Relaxed crystal structures

Sc5Hf2N7 (Immm), relaxed in PBEsol:
{"group": "Immm", "cell": {"a": 3.163, "b": 22.159, "c": 4.463}, "sites": [["Sc", "2a", 0, 0, 0], ["Hf", "4g", 0, 0.1426, 0], ["Sc", "4g", 0, 0.2852, 0], ["Sc", "4g", 0, 0.4299, 0], ["N", "2c", 0.5, 0.5, 0], ["N", "4h", 0, 0.1429, 0.5], ["N", "4h", 0, 0.2869, 0.5], ["N", "4h", 0, 0.4274, 0.5]]}
